Relaxed surfaces of Hf (Imm2)

Miller indices refer to the conventional cell with roughly a = 3.2 Å, b = 30.0 Å, c = 16.6 Å. A slab's termination, or an adsorbate's site, needn't be the most stable one. Unless it was free, the lattice is the bulk crystal's, which may come from another functional.

A (053) slab (Hf102), relaxed in r2SCAN with the first 38 atoms held:
102
Lattice="3.1885 0 0 1.5943 60.9769 0 0 0 27.2987" pbc="T T F"
Hf 3.189 52.028 11.431
Hf 1.594 1.885 11.551
Hf 3.189 22.065 11.613
Hf 1.594 42.344 11.696
Hf 3.189 19.003 11.943
Hf 1.594 39.252 12.038
Hf 3.189 59.633 12.005
Hf 1.594 9.178 12.394
Hf 3.189 29.525 12.416
Hf 1.594 6.12 12.607
Hf 3.189 26.398 12.707
Hf 1.594 46.664 12.676
Hf 1.594 16.56 12.979
Hf 1.594 57.125 13.019
Hf 3.189 36.726 13.159
Hf 3.189 33.777 13.313
Hf 1.594 13.476 13.375
Hf 1.594 54.025 13.415
Hf 3.189 3.734 13.517
Hf 1.594 23.9 13.707
Hf 3.189 44.228 13.694
Hf 3.189 0.561 13.977
Hf 1.594 20.849 14.029
Hf 3.189 41.111 14.046
Hf 3.189 11.034 14.409
Hf 1.594 31.446 14.502
Hf 3.189 48.689 14.506
Hf 3.189 7.925 14.691
Hf 1.594 28.25 14.71
Hf 3.189 18.397 15.02
Hf 3.189 59.061 15.02
Hf 1.594 38.533 15.163
Hf 3.189 15.322 15.385
Hf 3.189 55.953 15.384
Hf 1.594 35.434 15.482
Hf 1.594 46.268 15.603
Hf 1.594 5.471 15.664
Hf 3.189 25.75 15.747
Hf 3.189 18.559 7.719
Hf 1.594 38.85 7.795
Hf 3.189 15.423 7.956
Hf 1.594 35.719 8
Hf 3.189 55.852 8.163
Hf 3.189 26.047 8.472
Hf 3.189 22.791 8.598
Hf 1.594 2.325 8.65
Hf 1.594 43.092 8.738
Hf 1.594 12.948 8.948
Hf 3.189 33.25 8.965
Hf 1.594 53.467 9.202
Hf 3.189 30.001 9.318
Hf 1.594 50.433 9.373
Hf 1.594 9.899 9.482
Hf 1.594 47.114 9.53
Hf 1.594 20.309 9.55
Hf 3.189 40.588 9.637
Hf 1.594 60.901 9.602
Hf 1.594 17.172 9.886
Hf 3.189 37.473 9.958
Hf 1.594 57.657 10.021
Hf 1.594 27.674 10.418
Hf 3.189 4.202 10.503
Hf 1.594 24.552 10.557
Hf 3.189 44.828 10.695
Hf 3.189 14.687 10.924
Hf 1.594 34.956 10.953
Hf 3.189 55.242 11.119
Hf 1.594 31.873 11.245
Hf 3.189 11.601 11.283
Hf 3.189 48.961 11.375
Hf 1.594 2.411 16.011
Hf 3.189 22.688 16.108
Hf 1.594 43.139 16.079
Hf 1.594 50.818 16.071
Hf 1.594 12.938 16.529
Hf 1.594 53.692 16.659
Hf 1.594 9.782 16.783
Hf 3.189 30.173 16.805
Hf 1.594 32.838 17.02
Hf 1.594 20.208 17.139
Hf 3.189 40.606 17.095
Hf 1.594 60.925 17.052
Hf 1.594 17.126 17.379
Hf 3.189 48.541 17.394
Hf 1.594 57.782 17.378
Hf 3.189 37.504 17.541
Hf 3.189 7.351 17.693
Hf 1.594 27.606 17.668
Hf 3.189 4.148 18.041
Hf 3.189 44.984 17.973
Hf 1.594 24.403 18.103
Hf 3.189 51.809 18.372
Hf 3.189 14.779 18.464
Hf 3.189 55.399 18.5
Hf 3.189 11.53 18.825
Hf 1.594 1.688 18.994
Hf 1.594 42.467 18.969
Hf 3.189 21.956 19.084
Hf 3.189 59.499 19.214
Hf 3.189 18.772 19.28
Hf 1.594 39.371 19.288
Hf 1.594 9.079 19.666

A (141) slab (Hf136), relaxed in r2SCAN with the first 55 atoms held:
136
Lattice="16.8291 0 0 -7.2063 16.2086 0 0 0 26.3225" pbc="T T F"
Hf 10.858 5.257 11.107
Hf 0.009 10.659 11.1
Hf 8.424 10.656 11.099
Hf 6.028 16.06 11.101
Hf -2.401 16.151 11.136
Hf 9.678 2.415 11.43
Hf -1.208 7.839 11.425
Hf 7.185 7.787 11.398
Hf 4.812 13.179 11.4
Hf -3.633 13.428 11.498
Hf 5.387 10.204 12.035
Hf 7.813 4.84 12.056
Hf -0.625 4.88 12.068
Hf -3.028 10.309 12.079
Hf 3.047 15.651 12.066
Hf -5.464 15.867 12.136
Hf 4.177 7.221 12.292
Hf 6.686 2.011 12.395
Hf 15.211 2.002 12.415
Hf 12.623 7.465 12.401
Hf 1.806 12.796 12.371
Hf 10.245 12.995 12.46
Hf 4.805 4.359 12.986
Hf 13.235 4.448 13.026
Hf 2.398 9.793 12.998
Hf 10.813 9.911 13.047
Hf 8.394 15.23 13.009
Hf 0.002 15.267 13.029
Hf 1.226 6.839 13.275
Hf 7.206 12.403 13.336
Hf 12.124 1.605 13.363
Hf 9.617 7.041 13.355
Hf -1.229 12.459 13.355
Hf 1.742 3.845 13.89
Hf 10.254 4.047 13.995
Hf -0.595 9.449 13.988
Hf 7.819 9.447 13.987
Hf -3.005 14.942 14.024
Hf 5.424 14.851 13.989
Hf 9.073 1.205 14.318
Hf -1.812 6.63 14.312
Hf 6.581 6.577 14.286
Hf 4.208 11.97 14.288
Hf -4.238 12.219 14.386
Hf 7.209 3.63 14.943
Hf 4.783 8.995 14.922
Hf -1.229 3.67 14.956
Hf -3.632 9.1 14.966
Hf 2.443 14.441 14.954
Hf -6.068 14.658 15.024
Hf 3.573 6.011 15.18
Hf 6.082 0.801 15.283
Hf 14.606 0.793 15.303
Hf 12.019 6.255 15.289
Hf 1.202 11.587 15.259
Hf 13.336 4.093 7.834
Hf 2.427 9.337 7.824
Hf 10.888 9.536 7.847
Hf 0.068 14.884 7.798
Hf 8.542 14.978 7.841
Hf 13.719 0.967 8.341
Hf 2.889 6.41 8.325
Hf 11.301 6.38 8.34
Hf 0.471 11.741 8.333
Hf 8.894 11.768 8.347
Hf 5.431 0.905 8.396
Hf 10.314 3.546 8.623
Hf -0.614 8.96 8.583
Hf 7.858 8.95 8.572
Hf 5.472 14.353 8.567
Hf -3.021 14.493 8.66
Hf 10.878 0.49 9.214
Hf 8.467 5.912 9.249
Hf 6.046 11.283 9.214
Hf -2.379 11.359 9.238
Hf 2.449 0.621 9.324
Hf -0.067 6.05 9.279
Hf -1.229 3.217 9.499
Hf 4.718 8.513 9.472
Hf -3.703 8.653 9.541
Hf 2.329 13.964 9.494
Hf 7.265 3.122 9.642
Hf -6.062 14.173 9.626
Hf 5.419 5.59 10.107
Hf 3.028 11.027 10.14
Hf 7.898 0.271 10.15
Hf 16.244 0.299 10.245
Hf 13.875 5.696 10.18
Hf 11.454 11.156 10.198
Hf 7.806 13.627 10.4
Hf -0.657 13.658 10.433
Hf 12.689 2.82 10.457
Hf 1.762 8.119 10.476
Hf 10.198 8.259 10.455
Hf 2.343 5.055 10.932
Hf 0.56 1.308 14.748
Hf 9.659 11.764 15.32
Hf 4.223 3.161 15.802
Hf 1.81 8.552 15.893
Hf -0.554 14.025 15.92
Hf 12.67 3.217 15.979
Hf 10.226 8.704 15.968
Hf 7.764 14.003 15.95
Hf 11.412 0.372 16.245
Hf 0.607 5.562 16.225
Hf 8.978 5.799 16.195
Hf -1.853 11.197 16.229
Hf 6.553 11.166 16.21
Hf 3.037 0.387 16.404
Hf -1.077 8.216 16.837
Hf 9.733 2.867 16.91
Hf 7.3 8.252 16.871
Hf 4.861 13.641 16.886
Hf -3.495 13.755 16.905
Hf 5.975 5.527 17.124
Hf 3.569 10.89 17.108
Hf 8.414 0.156 17.175
Hf -2.442 5.549 17.183
Hf -4.852 11.043 17.209
Hf 15.178 2.54 17.59
Hf 6.538 2.515 17.677
Hf 4.169 7.829 17.719
Hf 12.608 7.956 17.79
Hf 1.779 13.277 17.765
Hf 10.124 13.474 17.826
Hf 3.179 5.054 17.971
Hf 0.746 10.45 18.016
Hf -1.647 15.839 18.034
Hf 6.824 15.9 17.985
Hf 11.543 5.154 18.053
Hf 9.143 10.617 18.053
Hf 1.182 7.266 18.493
Hf -1.219 12.814 18.548
Hf 12.1 1.96 18.575
Hf 9.56 7.397 18.554
Hf 7.125 12.81 18.562

A (091) slab (Hf136), relaxed in r2SCAN with the first 49 atoms held:
136
Lattice="3.1885 0 0 1.5943 75.8473 0 0 0 27.8994" pbc="T T F"
Hf 1.594 14.167 11.747
Hf 3.189 39.445 11.846
Hf 3.189 52.529 11.906
Hf 1.594 64.678 11.894
Hf 3.189 1.953 11.961
Hf 3.189 16.851 12.372
Hf 1.594 42.114 12.353
Hf 1.594 55.233 12.428
Hf 3.189 67.42 12.388
Hf 1.594 4.649 12.525
Hf 1.594 19.586 12.941
Hf 1.594 70.12 12.865
Hf 3.189 7.347 13.035
Hf 1.594 32.716 13.034
Hf 3.189 57.919 13
Hf 3.189 44.729 13.135
Hf 1.594 10.12 13.381
Hf 3.189 72.801 13.411
Hf 3.189 22.262 13.474
Hf 3.189 35.402 13.574
Hf 1.594 47.511 13.567
Hf 1.594 60.61 13.753
Hf 3.189 12.77 13.885
Hf 1.594 24.92 14.037
Hf 3.189 50.228 14.028
Hf 1.594 75.52 14.014
Hf 1.594 38.146 14.126
Hf 3.189 27.634 14.328
Hf 3.189 63.249 14.312
Hf 1.594 2.347 14.618
Hf 1.594 15.437 14.602
Hf 1.594 52.971 14.56
Hf 3.189 40.926 14.685
Hf 1.594 65.986 14.682
Hf 1.594 30.367 15.004
Hf 3.189 55.645 15.103
Hf 3.189 5.031 15.151
Hf 3.189 18.153 15.218
Hf 3.189 68.729 15.164
Hf 1.594 7.773 15.645
Hf 3.189 33.051 15.629
Hf 1.594 58.314 15.61
Hf 1.594 71.433 15.685
Hf 1.594 20.849 15.782
Hf 3.189 10.473 16.122
Hf 1.594 35.787 16.198
Hf 3.189 23.547 16.292
Hf 1.594 48.916 16.291
Hf 3.189 74.119 16.257
Hf 3.189 17.956 7.565
Hf 3.189 68.318 7.589
Hf 1.594 5.862 7.719
Hf 1.594 43.134 7.653
Hf 1.594 70.94 7.998
Hf 1.594 20.478 8.084
Hf 3.189 8.319 8.23
Hf 3.189 45.688 8.183
Hf 3.189 59.028 8.251
Hf 3.189 23.253 8.584
Hf 3.189 73.802 8.557
Hf 1.594 48.459 8.686
Hf 1.594 61.553 8.741
Hf 3.189 36.451 8.79
Hf 1.594 25.924 9.098
Hf 3.189 0.675 9.152
Hf 1.594 38.996 9.224
Hf 3.189 51.176 9.197
Hf 3.189 64.309 9.304
Hf 3.189 28.703 9.582
Hf 1.594 3.35 9.73
Hf 1.594 16.515 9.667
Hf 3.189 41.72 9.733
Hf 1.594 53.886 9.717
Hf 1.594 66.972 9.768
Hf 3.189 5.986 10.201
Hf 1.594 31.444 10.194
Hf 3.189 56.614 10.226
Hf 3.189 69.718 10.209
Hf 3.189 19.194 10.275
Hf 1.594 44.44 10.394
Hf 1.594 8.702 10.733
Hf 1.594 21.894 10.741
Hf 1.594 59.296 10.735
Hf 1.594 72.403 10.663
Hf 3.189 34.08 10.814
Hf 3.189 47.113 10.853
Hf 3.189 11.442 11.115
Hf 3.189 24.595 11.279
Hf 1.594 36.743 11.279
Hf 1.594 49.819 11.343
Hf 3.189 62.008 11.272
Hf 3.189 75.114 11.276
Hf 1.594 27.309 11.71
Hf 3.189 30.009 12.301
Hf 1.594 43.495 15.492
Hf 3.189 46.17 15.927
Hf 3.189 60.951 16.349
Hf 1.594 13.176 16.745
Hf 1.594 26.26 16.809
Hf 3.189 38.478 16.766
Hf 3.189 51.654 16.92
Hf 1.594 63.755 16.858
Hf 3.189 0.947 16.968
Hf 3.189 15.838 17.3
Hf 3.189 28.999 17.285
Hf 3.189 66.402 17.31
Hf 1.594 41.193 17.392
Hf 1.594 54.435 17.421
Hf 1.594 3.692 17.467
Hf 1.594 18.57 17.846
Hf 1.594 31.671 17.812
Hf 1.594 69.155 17.762
Hf 3.189 6.397 17.896
Hf 3.189 57.084 17.9
Hf 3.189 43.94 18.039
Hf 1.594 9.132 18.323
Hf 3.189 71.818 18.3
Hf 3.189 21.297 18.361
Hf 3.189 34.381 18.36
Hf 1.594 46.697 18.408
Hf 1.594 23.983 18.812
Hf 3.189 49.364 18.823
Hf 1.594 74.469 18.816
Hf 3.189 11.806 18.855
Hf 1.594 37.166 18.934
Hf 3.189 26.762 19.316
Hf 1.594 52.166 19.439
Hf 1.594 1.437 19.487
Hf 1.594 14.56 19.484
Hf 3.189 39.738 19.478
Hf 1.594 65.447 19.602
Hf 1.594 29.288 19.775
Hf 3.189 3.979 19.936
Hf 3.189 54.692 19.907
Hf 3.189 17.148 19.979
Hf 3.189 67.925 19.97

A (101) slab (Hf136), relaxed in r2SCAN with the first 46 atoms held:
136
Lattice="16.8291 0 0 -8.4145 14.9503 0 0 0 26.8439" pbc="T T F"
Hf 13.398 0 11.019
Hf -0.07 2.27 11.668
Hf 8.441 2.496 11.686
Hf -0.018 7.411 11.678
Hf 8.396 7.539 11.678
Hf 0.027 12.454 11.686
Hf 8.344 12.681 11.668
Hf 10.312 0 12.047
Hf 1.761 4.766 12.021
Hf 10.206 5.033 12.027
Hf 1.792 9.917 12.027
Hf 10.175 10.185 12.021
Hf 5.396 2.478 12.723
Hf 13.788 2.52 12.718
Hf -3.012 7.477 12.724
Hf 5.403 7.474 12.724
Hf 5.374 12.43 12.718
Hf -3.018 12.472 12.723
Hf 7.261 0 13.082
Hf -1.191 4.794 13.075
Hf 7.2 5.011 13.071
Hf -1.214 9.939 13.071
Hf 7.224 10.157 13.075
Hf 2.389 2.394 13.766
Hf 10.818 2.492 13.769
Hf 2.366 7.418 13.762
Hf 10.781 7.532 13.762
Hf 2.404 12.459 13.769
Hf -6.026 12.556 13.766
Hf 4.269 0 14.129
Hf 4.165 4.943 14.109
Hf 12.6 5.001 14.113
Hf 4.186 9.949 14.113
Hf -4.25 10.008 14.109
Hf 12.794 0 14.15
Hf -0.674 2.27 14.799
Hf 7.837 2.496 14.817
Hf -0.622 7.411 14.809
Hf 7.792 7.539 14.809
Hf -0.577 12.454 14.817
Hf 7.74 12.681 14.799
Hf 9.708 0 15.178
Hf 1.156 4.766 15.152
Hf 9.602 5.033 15.158
Hf 1.188 9.917 15.158
Hf 9.571 10.185 15.152
Hf 12.003 2.551 7.662
Hf 3.526 7.259 7.716
Hf 11.941 7.691 7.716
Hf 3.589 12.399 7.662
Hf 6.105 0 7.871
Hf 14.043 4.876 8.01
Hf 5.562 5.049 8.013
Hf -2.852 9.901 8.013
Hf 5.628 10.074 8.01
Hf 14.077 0 8.09
Hf 3.668 1.56 8.142
Hf -4.747 13.391 8.142
Hf 9.127 2.521 8.58
Hf 0.618 7.33 8.594
Hf 9.033 7.621 8.594
Hf 0.712 12.429 8.58
Hf 0.392 2.269 8.705
Hf 8.807 12.682 8.705
Hf 11.025 0 8.87
Hf 2.473 4.656 8.906
Hf 10.921 5.098 8.886
Hf 2.506 9.852 8.886
Hf 10.888 10.295 8.906
Hf 6.1 2.513 9.567
Hf -2.382 7.415 9.622
Hf 6.032 7.536 9.622
Hf -2.315 12.438 9.567
Hf 14.407 2.466 9.738
Hf 5.993 12.485 9.738
Hf 7.809 5.044 9.944
Hf -0.606 9.907 9.944
Hf 7.999 0 9.97
Hf -0.622 4.835 10.014
Hf 7.792 10.116 10.014
Hf 4.938 0 10.628
Hf 11.386 2.508 10.622
Hf 2.901 7.322 10.624
Hf 11.316 7.629 10.624
Hf 2.971 12.443 10.622
Hf 2.788 2.235 10.757
Hf -5.626 12.715 10.757
Hf 4.768 4.953 10.942
Hf -3.646 9.998 10.942
Hf 13.186 5.002 10.963
Hf 4.771 9.948 10.963
Hf 4.807 2.477 15.84
Hf -3.607 12.474 15.84
Hf 13.171 2.558 15.901
Hf -3.613 7.487 15.873
Hf 4.802 7.464 15.873
Hf 4.757 12.393 15.901
Hf -1.733 4.822 16.14
Hf 6.681 10.128 16.14
Hf 6.701 0 16.194
Hf 6.632 5.011 16.187
Hf -1.783 9.939 16.187
Hf 1.828 2.43 16.861
Hf 10.232 2.486 16.914
Hf 1.791 7.418 16.877
Hf 10.206 7.533 16.877
Hf -6.587 12.521 16.861
Hf 1.817 12.464 16.914
Hf 3.691 0 17.114
Hf 12.197 0 17.246
Hf 3.551 4.931 17.189
Hf 11.949 5.036 17.205
Hf 3.535 9.914 17.205
Hf -4.863 10.019 17.189
Hf 15.469 2.302 17.866
Hf 7.172 2.514 17.927
Hf -1.287 7.388 17.921
Hf 7.128 7.563 17.921
Hf -1.242 12.436 17.927
Hf 7.054 12.649 17.866
Hf 0.526 4.782 18.235
Hf 8.941 10.168 18.235
Hf 9.006 0 18.272
Hf 8.952 5.046 18.252
Hf 0.538 9.904 18.252
Hf 4.053 2.464 18.816
Hf 12.467 2.581 18.813
Hf 4.017 7.415 18.838
Hf 12.432 7.535 18.838
Hf 4.053 12.369 18.813
Hf -4.361 12.487 18.816
Hf 6.092 0 19.145
Hf -2.351 4.805 19.076
Hf 6.064 10.145 19.076
Hf 6.062 5.028 19.152
Hf -2.352 9.923 19.152

A (112) slab (Hf136), relaxed in r2SCAN with the first 52 atoms held:
136
Lattice="17.1557 0 0 8.5507 15.5114 0 0 0 26.7512" pbc="T T F"
Hf 6.432 2.681 11.361
Hf 11.002 5.706 11.448
Hf 20.649 7.767 11.401
Hf 8.063 10.908 11.443
Hf 17.808 13.037 11.36
Hf 13.898 0.515 11.453
Hf 10.806 0.293 11.849
Hf 15.508 3.278 11.938
Hf 7.931 5.435 11.861
Hf 12.414 8.503 11.94
Hf 22.145 10.58 11.878
Hf 9.465 13.726 11.928
Hf 2.309 1.098 12.388
Hf 12.435 2.986 12.359
Hf 16.747 6.146 12.42
Hf 9.386 8.222 12.352
Hf 13.855 11.331 12.417
Hf 23.612 13.345 12.377
Hf 10.815 11.055 12.828
Hf 3.984 3.725 12.919
Hf 13.859 5.731 12.87
Hf 18.229 8.879 12.929
Hf 15.314 14.097 12.916
Hf 15.168 8.633 13.331
Hf 12.137 13.919 13.303
Hf 8.289 1.32 13.42
Hf 5.416 6.485 13.423
Hf 19.687 11.638 13.431
Hf 5.058 1.125 13.819
Hf 16.611 11.418 13.824
Hf 9.827 4.095 13.908
Hf 19.431 6.073 13.897
Hf 6.882 9.239 13.926
Hf 21.196 14.437 13.912
Hf 6.729 3.828 14.321
Hf 18.104 14.184 14.32
Hf 14.194 1.662 14.414
Hf 11.299 6.853 14.408
Hf 20.945 8.915 14.361
Hf 8.36 12.056 14.403
Hf 11.102 1.44 14.809
Hf 8.227 6.583 14.821
Hf 22.441 11.727 14.838
Hf 15.805 4.426 14.898
Hf 12.71 9.651 14.9
Hf 9.762 14.874 14.888
Hf 2.605 2.245 15.348
Hf 12.732 4.133 15.319
Hf 9.682 9.37 15.312
Hf 23.909 14.492 15.337
Hf 17.044 7.294 15.38
Hf 14.151 12.479 15.377
Hf 4.956 4.283 7.648
Hf 19.066 9.462 7.709
Hf 16.194 14.729 7.666
Hf 9.085 1.726 8.085
Hf 6.142 6.84 8.066
Hf 16.103 8.908 8.135
Hf 20.475 12.085 8.106
Hf 13.221 14.169 8.137
Hf 17.396 11.818 8.436
Hf 5.992 1.549 8.485
Hf 21.94 14.7 8.497
Hf 10.792 4.609 8.605
Hf 20.239 6.51 8.557
Hf 7.819 9.768 8.574
Hf 18.951 14.617 8.901
Hf 7.631 4.277 8.961
Hf 12.186 7.276 9.013
Hf 21.794 9.362 8.961
Hf 9.236 12.496 8.992
Hf 16.584 5.24 9.45
Hf 9.082 7.064 9.409
Hf 23.313 12.193 9.393
Hf 11.946 1.868 9.489
Hf 13.621 10.271 9.453
Hf 10.669 15.369 9.513
Hf 3.531 2.6 9.892
Hf 10.534 9.838 9.918
Hf 24.788 14.946 9.921
Hf 13.517 4.615 10.001
Hf 15.049 12.93 10.044
Hf 17.672 2.269 10.074
Hf 17.94 7.701 10.09
Hf 14.876 7.538 10.37
Hf 11.985 12.733 10.363
Hf 7.978 0.217 10.48
Hf 5.115 5.31 10.45
Hf 19.397 10.54 10.487
Hf 16.341 10.23 10.841
Hf 19.135 4.939 10.942
Hf 6.599 8.102 10.941
Hf 13.424 15.488 10.871
Hf 9.535 2.956 10.985
Hf 20.875 13.273 10.95
Hf 4.32 4.963 15.76
Hf 14.042 6.929 15.779
Hf 11.129 12.175 15.767
Hf 18.517 10.092 15.933
Hf 15.557 15.323 15.903
Hf 16.66 2.039 16.245
Hf 15.475 9.78 16.283
Hf 12.528 15.005 16.273
Hf 8.503 2.413 16.353
Hf 19.987 12.758 16.415
Hf 5.756 7.568 16.46
Hf 18.576 4.628 16.665
Hf 10.231 5.206 16.745
Hf 19.833 7.361 16.721
Hf 16.922 12.622 16.726
Hf 13.004 0.177 16.801
Hf 7.205 10.443 16.838
Hf 5.257 2.432 16.925
Hf 18.393 15.319 17.22
Hf 7.069 4.91 17.272
Hf 11.557 8.036 17.344
Hf 21.238 10.052 17.304
Hf 8.74 13.188 17.33
Hf 1.588 0.639 17.718
Hf 11.167 2.521 17.668
Hf 15.887 5.528 17.69
Hf 8.473 7.84 17.736
Hf 22.755 12.992 17.74
Hf 13.019 10.827 17.813
Hf 12.865 5.485 18.16
Hf 9.943 10.45 18.197
Hf 24.301 15.464 18.198
Hf 17.42 8.366 18.299
Hf 14.552 13.623 18.288
Hf 4.412 5.663 18.429
Hf 7.269 1.032 18.578
Hf 14.469 8.047 18.605
Hf 18.735 11.289 18.634
Hf 11.521 13.497 18.681
Hf 4.418 0.449 19.07
Hf 15.791 10.711 19.074

A (053) slab (Hf102), relaxed in r2SCAN with the first 38 atoms held:
102
Lattice="3.1885 0 0 1.5943 60.9769 0 0 0 27.093" pbc="T T F"
Hf 1.594 35.434 11.369
Hf 1.594 46.268 11.49
Hf 1.594 5.471 11.551
Hf 3.189 25.75 11.635
Hf 1.594 2.409 11.881
Hf 1.594 43.038 11.944
Hf 3.189 22.658 11.976
Hf 1.594 53.561 12.333
Hf 1.594 12.931 12.355
Hf 1.594 50.503 12.546
Hf 1.594 9.804 12.645
Hf 3.189 30.07 12.615
Hf 1.594 60.943 12.918
Hf 3.189 40.531 12.957
Hf 1.594 20.132 13.098
Hf 1.594 17.183 13.252
Hf 1.594 57.859 13.314
Hf 3.189 37.431 13.354
Hf 3.189 48.117 13.456
Hf 3.189 7.306 13.645
Hf 1.594 27.634 13.633
Hf 3.189 44.943 13.916
Hf 3.189 4.255 13.968
Hf 1.594 24.517 13.984
Hf 3.189 55.417 14.348
Hf 3.189 14.852 14.441
Hf 1.594 32.095 14.445
Hf 3.189 11.656 14.649
Hf 3.189 52.308 14.63
Hf 1.594 1.803 14.959
Hf 1.594 42.467 14.958
Hf 3.189 21.939 15.101
Hf 1.594 39.359 15.323
Hf 3.189 59.704 15.324
Hf 3.189 18.84 15.421
Hf 3.189 29.674 15.542
Hf 1.594 49.854 15.603
Hf 1.594 9.156 15.686
Hf 3.189 22.254 7.736
Hf 1.594 42.453 7.75
Hf 3.189 19.127 7.932
Hf 1.594 39.306 8.038
Hf 3.189 59.743 7.961
Hf 1.594 9.475 8.444
Hf 1.594 46.657 8.549
Hf 1.594 6.254 8.601
Hf 3.189 26.499 8.677
Hf 1.594 16.663 8.887
Hf 1.594 57.326 8.873
Hf 3.189 36.851 9.132
Hf 1.594 13.415 9.25
Hf 3.189 33.832 9.313
Hf 1.594 54.288 9.426
Hf 3.189 3.76 9.524
Hf 3.189 30.513 9.464
Hf 3.189 44.266 9.53
Hf 1.594 23.993 9.577
Hf 3.189 0.53 9.886
Hf 1.594 20.882 9.9
Hf 3.189 41.124 9.92
Hf 3.189 11.099 10.37
Hf 3.189 48.561 10.403
Hf 3.189 7.981 10.546
Hf 1.594 28.233 10.634
Hf 3.189 18.356 10.887
Hf 3.189 59.123 10.874
Hf 1.594 38.552 11.035
Hf 3.189 15.267 11.167
Hf 3.189 55.986 11.228
Hf 1.594 32.36 11.312
Hf 1.594 6.096 16.04
Hf 3.189 26.547 16.018
Hf 3.189 34.218 16.019
Hf 1.594 46.787 15.961
Hf 1.594 57.281 16.477
Hf 1.594 13.454 16.578
Hf 3.189 37.093 16.594
Hf 1.594 54.157 16.715
Hf 1.594 24.01 17.03
Hf 3.189 44.321 16.998
Hf 3.189 3.612 17.073
Hf 3.189 0.515 17.323
Hf 3.189 16.009 17.279
Hf 1.594 31.941 17.336
Hf 3.189 41.179 17.324
Hf 1.594 20.913 17.486
Hf 3.189 51.69 17.616
Hf 3.189 11.103 17.69
Hf 1.594 28.391 17.913
Hf 3.189 7.841 18.03
Hf 3.189 48.496 17.961
Hf 1.594 35.216 18.316
Hf 1.594 38.8 18.437
Hf 3.189 59.086 18.396
Hf 3.189 55.875 18.603
Hf 3.189 25.875 18.908
Hf 1.594 46.055 18.942
Hf 1.594 5.374 19.013
Hf 1.594 2.188 19.214
Hf 1.594 14.383 19.237
Hf 3.189 22.786 19.228
Hf 1.594 42.885 19.163
